Relaxed structures: P6322 CaTa4O11(10-12) on P63/mmc MoS2(0001)

1 cell of CaTa4O11(10-12) on 12 of MoS2(0001), with [1-210] along [11-20]; the film is strained by +2.4% and +1.1% in the plane and −1.5% along its normal. The learned potential PET-MAD placed the film on the substrate, for up to three pairs of terminations. DFT then relaxed up to 6 Å on each side of the interface, with the rest of the substrate held and the rest of the film rigid, and the same atoms of each slab alone.

The interface (10 Ca, 48 Mo, 110 O, 96 S and 40 Ta atoms), relaxed in r2SCAN+rVV10:
304
Lattice="-6.3495 0 0 0 -16.4966 0 0 0 56" pbc="T T F"
S -4.763 -15.579 6.574
S -1.589 -15.579 6.574
S -3.176 -12.829 6.574
S -0.001 -12.829 6.574
S -4.763 -10.08 6.574
S -1.589 -10.08 6.574
S -3.176 -7.33 6.574
S -0.001 -7.33 6.574
S -4.763 -4.581 6.574
S -1.589 -4.581 6.574
S -3.176 -1.832 6.574
S -0.001 -1.832 6.574
Mo -3.177 -14.663 8.13
Mo -0.002 -14.663 8.13
Mo -4.764 -11.914 8.13
Mo -1.59 -11.914 8.13
Mo -3.177 -9.164 8.13
Mo -0.002 -9.164 8.13
Mo -4.764 -6.415 8.13
Mo -1.59 -6.415 8.13
Mo -3.177 -3.666 8.13
Mo -0.002 -3.666 8.13
Mo -4.764 -0.916 8.13
Mo -1.59 -0.916 8.13
S -4.764 -15.578 9.685
S -1.589 -15.578 9.685
S -3.177 -12.829 9.685
S -0.002 -12.829 9.685
S -4.764 -10.079 9.685
S -1.589 -10.079 9.685
S -3.177 -7.33 9.685
S -0.002 -7.33 9.685
S -4.764 -4.58 9.685
S -1.589 -4.58 9.685
S -3.177 -1.831 9.685
S -0.002 -1.831 9.685
S -3.175 -14.664 12.735
S 0 -14.664 12.735
S -4.762 -11.914 12.735
S -1.587 -11.914 12.735
S -3.175 -9.165 12.735
S 0 -9.165 12.735
S -4.762 -6.415 12.735
S -1.587 -6.415 12.735
S -3.175 -3.666 12.735
S 0 -3.666 12.735
S -4.762 -0.916 12.735
S -1.587 -0.916 12.735
Mo -4.762 -15.58 14.291
Mo -1.587 -15.58 14.291
Mo -3.175 -12.831 14.291
Mo 0 -12.831 14.291
Mo -4.762 -10.081 14.291
Mo -1.587 -10.081 14.291
Mo -3.175 -7.332 14.291
Mo 0 -7.332 14.291
Mo -4.762 -4.582 14.291
Mo -1.587 -4.582 14.291
Mo -3.175 -1.833 14.291
Mo 0 -1.833 14.291
S -3.175 -14.664 15.847
S 0 -14.664 15.847
S -4.762 -11.914 15.847
S -1.587 -11.914 15.847
S -3.175 -9.165 15.847
S 0 -9.165 15.847
S -4.762 -6.415 15.847
S -1.587 -6.415 15.847
S -3.175 -3.666 15.847
S 0 -3.666 15.847
S -4.762 -0.916 15.847
S -1.587 -0.916 15.847
S -4.762 -15.58 18.936
S -1.587 -15.58 18.936
S -3.175 -12.831 18.936
S 0 -12.831 18.936
S -4.762 -10.081 18.936
S -1.587 -10.081 18.936
S -3.175 -7.332 18.936
S 0 -7.332 18.936
S -4.762 -4.582 18.936
S -1.587 -4.582 18.936
S -3.175 -1.833 18.936
S 0 -1.833 18.936
Mo -3.175 -14.664 20.492
Mo 0 -14.664 20.492
Mo -4.762 -11.914 20.492
Mo -1.587 -11.914 20.492
Mo -3.175 -9.165 20.492
Mo 0 -9.165 20.492
Mo -4.762 -6.415 20.492
Mo -1.587 -6.415 20.492
Mo -3.175 -3.666 20.492
Mo 0 -3.666 20.492
Mo -4.762 -0.916 20.492
Mo -1.587 -0.916 20.492
S -4.762 -15.58 22.048
S -1.587 -15.58 22.048
S -3.175 -12.831 22.048
S 0 -12.831 22.048
S -4.762 -10.081 22.048
S -1.587 -10.081 22.048
S -3.175 -7.332 22.048
S 0 -7.332 22.048
S -4.762 -4.582 22.048
S -1.587 -4.582 22.048
S -3.175 -1.833 22.048
S 0 -1.833 22.048
S -6.341 -14.668 25.095
S -3.166 -14.66 25.107
S -4.763 -11.899 25.089
S -1.61 -11.895 25.092
S -0.007 -9.152 25.121
S -3.181 -9.149 25.105
S -4.746 -6.396 25.116
S -1.58 -6.402 25.11
S -6.316 -3.653 25.125
S -3.153 -3.652 25.124
S -4.73 -0.917 25.121
S -1.554 -0.913 25.14
Mo -0.013 -12.818 26.624
Mo -4.747 -15.574 26.668
Mo -1.574 -15.557 26.669
Mo -3.183 -12.823 26.655
Mo -4.759 -10.074 26.661
Mo -1.611 -10.073 26.666
Mo -6.341 -7.307 26.661
Mo -3.168 -7.326 26.675
Mo -4.737 -4.574 26.685
Mo -1.561 -4.572 26.667
Mo -6.303 -1.828 26.689
Mo -3.149 -1.826 26.686
S -6.341 -14.617 28.195
S -3.168 -14.638 28.216
S -4.796 -11.922 28.188
S -1.596 -11.915 28.212
S -3.19 -9.169 28.217
S -0.009 -9.153 28.215
S -4.756 -6.403 28.223
S -1.568 -6.399 28.217
S -6.323 -3.667 28.246
S -3.137 -3.664 28.233
S -4.718 -0.908 28.229
S -1.542 -0.899 28.239
O -5.906 -16.202 30.552
O -1.869 -8.247 30.642
O -3.183 -5.871 30.632
O -4.71 -8.165 30.723
O -3.006 -16.354 30.788
O -3.877 -11.162 30.892
O -4.737 -13.925 30.976
Ta -0.123 -8.804 31.028
O -4.345 -2.889 30.982
Ta -1.178 -0.455 31.066
O -0.247 -10.621 31.437
Ta -5.229 -12.186 31.518
Ca -2.333 -4.036 31.546
O -0.83 -2.207 31.535
Ta -3.29 -7.281 31.74
Ta -4.442 -15.691 31.882
O -0.759 -13.051 32.187
O -0.05 -4.546 32.437
Ta -5.305 -2.873 32.503
O -0.176 -7.896 32.578
O -1.155 -16.152 32.669
Ca -2.369 -11.049 32.719
O -4.844 -0.873 32.818
O -2.137 -6.072 32.996
O -3.147 -14.717 33.06
O -4.563 -6.479 33.082
O -4.501 -12.114 33.213
O -3.797 -3.813 33.311
O -2.802 -8.729 33.369
O -5.5 -14.844 33.461
Ta -1.144 -14.348 33.525
Ta -0.184 -6.171 33.568
O -2.326 -13.003 34.425
O -6.031 -2.721 34.528
Ta -4.323 -13.554 34.616
Ta -3.397 -5.275 34.575
O -0.729 -7.484 34.928
O -6.286 -13.154 34.976
O -1.693 -10.55 34.966
O -5.427 -5.423 35.008
O -1.476 -4.854 34.95
O -1.207 -15.571 35.082
Ta -2.299 -8.645 35.267
Ca -5.526 -0.533 35.301
O -3.318 -6.947 35.538
O -3.902 -15.006 35.747
O -4.028 -12.188 36.003
Ta -1.335 -12.188 36.002
O -3.724 -3.941 36.001
Ta -0.096 -3.942 36.002
O -3.901 -9.37 36.258
O -3.324 -0.932 36.46
Ta -2.29 -15.728 36.652
Ca -5.468 -7.473 36.66
O -1.735 -13.832 37.014
O -6.257 -11.281 37.001
O -1.242 -8.708 37.024
O -1.503 -3.042 37.002
O -5.461 -2.458 37.054
O -0.689 -0.29 37.218
Ta -4.324 -10.89 37.422
O -6.032 -5.185 37.45
Ta -3.444 -2.642 37.431
O -2.298 -11.311 37.583
O -5.474 -9.488 38.4
O -2.852 -15.617 38.532
Ta -1.149 -9.912 38.559
Ta -0.269 -1.659 38.554
O -3.864 -4.017 38.763
O -2.286 -1.848 38.929
O -4.41 -12.088 38.962
O -3.078 -9.515 38.989
O -4.906 -6.968 38.968
O -4.676 -1.265 38.975
Ca -2.294 -13.332 39.326
Ta -5.465 -5.072 39.332
O -0.151 -3.372 39.521
O -0.727 -11.429 39.726
Ta -4.51 -8.611 39.981
O -0.853 -8.611 39.983
Ta -3.271 -0.365 39.982
O -0.549 -0.364 39.981
O -0.727 -5.793 40.238
O -0.15 -13.852 40.439
Ta -5.465 -12.151 40.631
Ca -2.293 -3.896 40.64
O -4.678 -15.961 40.982
O -2.287 -15.377 41.034
O -4.91 -10.255 40.994
O -3.082 -7.704 40.98
O -4.416 -5.131 41.004
O -3.864 -13.21 41.198
Ta -0.269 -15.562 41.411
Ta -1.149 -7.313 41.402
O -2.857 -1.607 41.43
O -5.473 -7.734 41.563
O -2.299 -5.911 42.38
Ta -3.444 -14.579 42.534
O -6.027 -12.04 42.512
Ta -4.324 -6.335 42.539
O -0.689 -0.439 42.743
O -5.461 -14.767 42.908
O -1.235 -8.511 42.941
O -1.731 -3.391 42.948
O -1.501 -14.184 42.955
O -6.253 -5.938 42.969
Ca -5.469 -9.754 43.306
Ta -2.291 -1.494 43.312
O -3.326 -16.291 43.501
O -3.902 -7.852 43.706
O -3.724 -13.283 43.961
Ta -0.096 -13.284 43.962
O -4.028 -5.034 43.962
Ta -1.335 -5.034 43.961
O -3.901 -2.216 44.217
O -3.324 -10.274 44.419
Ta -2.299 -8.573 44.715
Ca -5.528 -0.185 44.678
O -1.169 -1.659 44.844
O -1.48 -12.385 45.015
O -5.422 -11.801 44.954
O -0.753 -9.779 44.983
O -1.702 -6.657 45.004
O -6.275 -4.074 44.99
Ta -4.319 -3.675 45.344
O -6.019 -14.509 45.43
Ta -3.384 -11.949 45.378
O -2.316 -4.182 45.526
Ta -0.16 -11.038 46.387
Ta -1.12 -2.862 46.424
O -5.476 -2.399 46.535
O -3.767 -13.398 46.646
O -2.784 -8.469 46.605
O -4.458 -5.107 46.755
O -4.547 -10.757 46.916
O -3.1 -2.459 46.946
O -2.093 -11.102 46.995
O -4.82 -16.352 47.201
O -0.089 -9.195 47.217
O -1.101 -0.992 47.183
Ca -2.383 -6.173 47.28
Ta -5.27 -14.331 47.481
O -0.034 -12.666 47.507
O -0.771 -4.159 47.768
Ta -4.382 -1.522 48.129
Ta -3.282 -9.96 48.274
Ca -2.3 -13.163 48.405
Ta -5.244 -4.995 48.434
O -0.793 -14.973 48.499
O -0.27 -6.552 48.588
Ta -0.089 -8.404 48.809
Ta -1.116 -0.27 48.808
O -4.29 -14.287 48.973
O -4.738 -3.267 49.001
O -3.95 -6.022 49.133
O -2.91 -0.838 49.216
O -4.737 -9.047 49.287
O -1.761 -9.031 49.309
O -3.175 -11.353 49.364
O -5.91 -1.022 49.456

The strained slab of P6322 CaTa4O11(10-12) alone (10 Ca, 110 O and 40 Ta atoms), relaxed in r2SCAN+rVV10:
160
Lattice="-6.3495 0 0 0 -16.4966 0 0 0 33.6" pbc="T T F"
O -5.763 -10.99 7.234
O -5.968 -16.138 7.41
O -2.799 -6.315 7.487
O -2.948 -16.307 7.611
O -4.804 -13.851 7.823
O -1.918 -9.237 7.934
O -4.343 -2.995 7.865
Ta -1.17 -0.451 8.025
O -4.592 -8.547 8.098
Ta -0.029 -9.285 8.254
O -0.854 -2.232 8.348
Ca -2.382 -4.249 8.373
Ta -5.629 -12.324 8.523
Ta -4.43 -15.674 8.678
Ta -3.067 -7.567 8.744
O -0.971 -13.033 9.004
O -0.471 -7.541 9.02
O -0.065 -4.521 9.336
Ta -5.308 -2.906 9.377
O -0.054 -10.484 9.632
O -4.844 -0.818 9.598
O -1.162 -16.248 9.669
Ca -2.37 -10.895 9.806
O -3.148 -14.761 9.941
O -4.338 -12.169 9.926
O -4.536 -6.564 9.969
O -2.199 -6.039 9.995
O -5.536 -14.728 10.222
O -3.801 -3.803 10.208
O -2.798 -8.752 10.436
Ta -0.152 -6.208 10.377
Ta -1.18 -14.418 10.472
O -2.315 -13.037 11.341
O -6.016 -2.685 11.421
Ta -4.324 -13.504 11.476
Ta -3.412 -5.277 11.464
O -0.648 -7.559 11.726
O -6.274 -13.1 11.811
O -5.415 -5.42 11.887
O -1.486 -4.822 11.914
O -1.15 -15.531 12.006
O -1.759 -10.556 11.976
Ta -2.291 -8.566 12.266
Ca -5.485 -0.594 12.252
O -3.279 -6.91 12.546
O -3.905 -14.987 12.653
O -4.031 -12.169 12.909
Ta -1.338 -12.169 12.908
O -3.727 -3.922 12.908
Ta -0.099 -3.922 12.909
O -3.905 -9.35 13.164
O -3.328 -0.913 13.366
Ta -2.293 -15.708 13.558
Ca -5.471 -7.453 13.566
O -1.738 -13.813 13.92
O -6.26 -11.261 13.907
O -1.245 -8.688 13.931
O -1.506 -3.022 13.908
O -5.464 -2.438 13.96
O -0.692 -0.271 14.124
Ta -4.327 -10.87 14.328
Ta -3.447 -2.623 14.338
O -6.035 -5.165 14.356
O -2.301 -11.291 14.489
O -5.477 -9.468 15.306
O -2.855 -15.598 15.438
Ta -1.152 -9.892 15.466
Ta -0.272 -1.64 15.46
O -3.867 -3.997 15.67
O -2.289 -1.828 15.835
O -4.413 -12.068 15.868
O -3.081 -9.495 15.895
O -4.909 -6.949 15.875
O -4.679 -1.245 15.882
Ca -2.297 -13.312 16.233
Ta -5.468 -5.052 16.239
O -0.154 -3.352 16.428
O -0.73 -11.409 16.633
Ta -4.513 -8.591 16.888
O -0.856 -8.591 16.889
Ta -3.274 -0.345 16.888
O -0.552 -0.344 16.887
O -0.73 -5.773 17.144
O -0.153 -13.832 17.346
Ta -5.468 -12.131 17.538
Ca -2.296 -3.876 17.546
O -4.681 -15.942 17.888
O -2.29 -15.357 17.94
O -4.913 -10.235 17.9
O -3.085 -7.684 17.887
O -4.419 -5.111 17.91
O -3.867 -13.19 18.104
Ta -0.272 -15.542 18.317
Ta -1.152 -7.293 18.308
O -2.86 -1.588 18.336
O -5.476 -7.714 18.469
O -2.302 -5.891 19.286
Ta -3.447 -14.559 19.44
O -6.03 -12.02 19.418
Ta -4.327 -6.315 19.445
O -0.692 -0.42 19.649
O -5.464 -14.748 19.815
O -1.238 -8.491 19.848
O -1.504 -14.164 19.861
O -6.256 -5.918 19.875
O -1.734 -3.371 19.855
Ca -5.472 -9.735 20.212
Ta -2.294 -1.475 20.218
O -3.329 -16.271 20.407
O -3.905 -7.832 20.612
O -3.727 -13.264 20.867
Ta -0.099 -13.264 20.868
O -4.031 -5.014 20.869
Ta -1.338 -5.014 20.867
O -3.905 -2.196 21.124
O -3.328 -10.255 21.326
Ta -2.302 -8.554 21.621
Ca -5.531 -0.165 21.584
O -1.172 -1.639 21.751
O -1.483 -12.366 21.921
O -5.425 -11.781 21.86
O -0.756 -9.759 21.889
O -1.705 -6.637 21.91
O -6.278 -4.054 21.897
O -6.022 -14.489 22.337
Ta -3.388 -11.93 22.285
Ta -4.322 -3.656 22.25
O -2.319 -4.162 22.432
Ta -0.164 -11.018 23.294
Ta -1.123 -2.842 23.331
O -5.479 -2.379 23.441
O -2.787 -8.449 23.512
O -3.77 -13.379 23.552
O -4.461 -5.088 23.661
O -4.55 -10.737 23.823
O -2.096 -11.082 23.902
O -3.103 -2.439 23.852
O -4.823 -16.332 24.107
O -0.093 -9.175 24.123
O -1.104 -0.972 24.089
Ca -2.386 -6.154 24.186
Ta -5.273 -14.311 24.388
O -0.037 -12.646 24.413
O -0.775 -4.139 24.674
Ta -4.385 -1.503 25.035
Ta -3.285 -9.94 25.18
Ca -2.303 -13.144 25.311
Ta -5.247 -4.976 25.34
O -0.796 -14.953 25.405
O -0.273 -6.532 25.495
Ta -0.092 -8.384 25.715
Ta -1.119 -0.251 25.714
O -4.294 -14.267 25.879
O -4.741 -3.248 25.907
O -3.953 -6.002 26.039
O -2.913 -0.819 26.123
O -4.74 -9.027 26.193
O -1.764 -9.012 26.216
O -3.178 -11.333 26.27
O -5.913 -1.002 26.362
